Relaxed structures: P21/m ZrTe3(001) on Pnma YScO3(001)

2 cells of ZrTe3(001) on 1 of YScO3(001), with [100] along [100]; the film is strained by −0.7% and −3.4% in the plane and +1.2% along its normal. The learned potential PET-MAD placed the film on the substrate, for up to three pairs of terminations. DFT then relaxed up to 6 Å on each side of the interface, with the rest of the substrate held and the rest of the film rigid, and the same atoms of each slab alone.

The interface (42 O, 14 Sc, 24 Te, 14 Y and 8 Zr atoms), relaxed in r2SCAN+rVV10:
102
Lattice="5.7148 0 0 0 7.8883 0 0 0 51.2" pbc="T T F"
O 2.092 0.181 6.868
O 2.09 3.762 6.865
O 0.326 5.915 7.134
Y 3.076 1.974 7.605
Sc 0.224 3.983 7.649
Y 2.609 5.918 7.637
Sc 0.224 7.848 7.655
O 5.346 1.972 7.901
O 4.062 4.486 8.722
O 4.067 7.343 8.724
O 1.082 4.363 9.412
O 1.086 7.458 9.412
O 2.532 1.971 9.68
Y 5.357 5.912 10.19
Sc 2.9 3.961 10.357
Sc 2.902 7.87 10.357
Y 0.382 1.973 10.467
O 3.196 5.916 11.058
O 4.611 0.572 11.396
O 4.612 3.376 11.396
O 1.756 0.532 12.029
O 1.756 3.413 12.029
O 0.326 5.916 12.352
Y 3.221 1.972 12.952
Sc 0 0 13.054
Sc 0 3.944 13.054
Y 2.494 5.916 13.157
O 5.389 1.972 13.756
O 3.959 4.476 14.08
O 3.959 7.357 14.08
O 1.102 4.476 14.737
O 1.102 7.357 14.737
O 2.531 1.972 15.061
Y 5.351 5.916 15.66
Sc 2.857 0 15.763
Sc 2.857 3.944 15.763
Y 0.364 1.972 15.865
O 3.183 5.916 16.465
O 4.613 0.532 16.788
O 4.613 3.413 16.788
O 1.756 0.532 17.446
O 1.756 3.413 17.446
O 0.326 5.916 17.769
Y 3.221 1.972 18.369
Sc 0 0 18.471
Sc 0 3.944 18.471
Y 2.494 5.916 18.574
O 5.389 1.972 19.173
O 3.959 4.476 19.497
O 3.959 7.357 19.497
O 1.12 4.505 20.132
O 1.118 7.328 20.134
O 2.531 1.971 20.489
Y 5.333 5.915 21.061
Sc 2.828 0.012 21.168
Sc 2.827 3.93 21.168
Y 0.371 1.97 21.32
O 3.175 5.915 21.848
O 4.686 0.366 22.053
O 4.688 3.575 22.052
O 1.682 0.533 22.85
O 1.681 3.406 22.848
O 0.358 5.914 23.511
Sc 5.506 0.022 23.818
Sc 5.506 3.918 23.817
Y 2.618 5.914 23.916
Y 3.072 1.97 23.984
O 5.343 1.97 24.295
O 3.67 4.151 24.666
O 3.672 7.673 24.669
Te 1.955 1.932 27.189
Te 2.047 5.876 27.313
Te 4.955 5.875 27.383
Te 4.908 1.931 27.513
Zr 0.643 3.908 29.084
Zr 0.644 7.842 29.085
Te 3.504 3.904 30.267
Te 3.504 7.845 30.267
Te 0.662 1.93 31.291
Te 0.654 5.874 31.29
Zr 3.511 1.93 32.48
Zr 3.511 5.874 32.48
Te 2.136 3.906 34.218
Te 4.925 3.899 34.156
Te 2.136 7.85 34.218
Te 4.925 7.843 34.156
Te 0.684 1.943 37.551
Te 3.621 1.909 37.632
Te 0.684 5.887 37.551
Te 3.621 5.853 37.632
Zr 5.034 3.892 39.302
Zr 5.034 7.836 39.302
Te 2.176 3.904 40.493
Te 2.176 7.848 40.493
Te 5.041 1.921 41.517
Te 5.041 5.865 41.517
Zr 2.18 1.93 42.721
Zr 2.18 5.874 42.721
Te 0.785 3.907 44.415
Te 3.594 3.896 44.388
Te 3.594 7.84 44.388
Te 0.785 7.851 44.415

The strained slab of P21/m ZrTe3(001) alone (24 Te and 8 Zr atoms), relaxed in r2SCAN+rVV10:
32
Lattice="5.7148 0 0 0 7.8883 0 0 0 30.24" pbc="T T F"
Te 2.051 1.911 6.545
Te 4.978 1.918 6.62
Te 2.073 5.856 6.585
Te 4.999 5.862 6.58
Zr 0.677 3.887 8.323
Zr 0.676 7.831 8.323
Te 3.531 3.887 9.505
Te 3.531 7.831 9.505
Te 0.679 1.915 10.53
Te 0.677 5.859 10.531
Zr 3.533 1.915 11.715
Zr 3.533 5.859 11.715
Te 4.948 3.885 13.391
Te 4.948 7.829 13.391
Te 2.159 3.891 13.454
Te 2.159 7.835 13.454
Te 0.707 1.928 16.786
Te 0.707 5.872 16.786
Te 3.644 1.894 16.868
Te 3.644 5.838 16.868
Zr 5.057 3.877 18.537
Zr 5.057 7.822 18.537
Te 2.199 3.889 19.728
Te 2.199 7.833 19.728
Te 5.064 1.906 20.752
Te 5.064 5.85 20.752
Zr 2.203 1.915 21.957
Zr 2.203 5.86 21.957
Te 3.617 3.881 23.624
Te 3.617 7.825 23.624
Te 0.808 3.892 23.651
Te 0.808 7.837 23.651
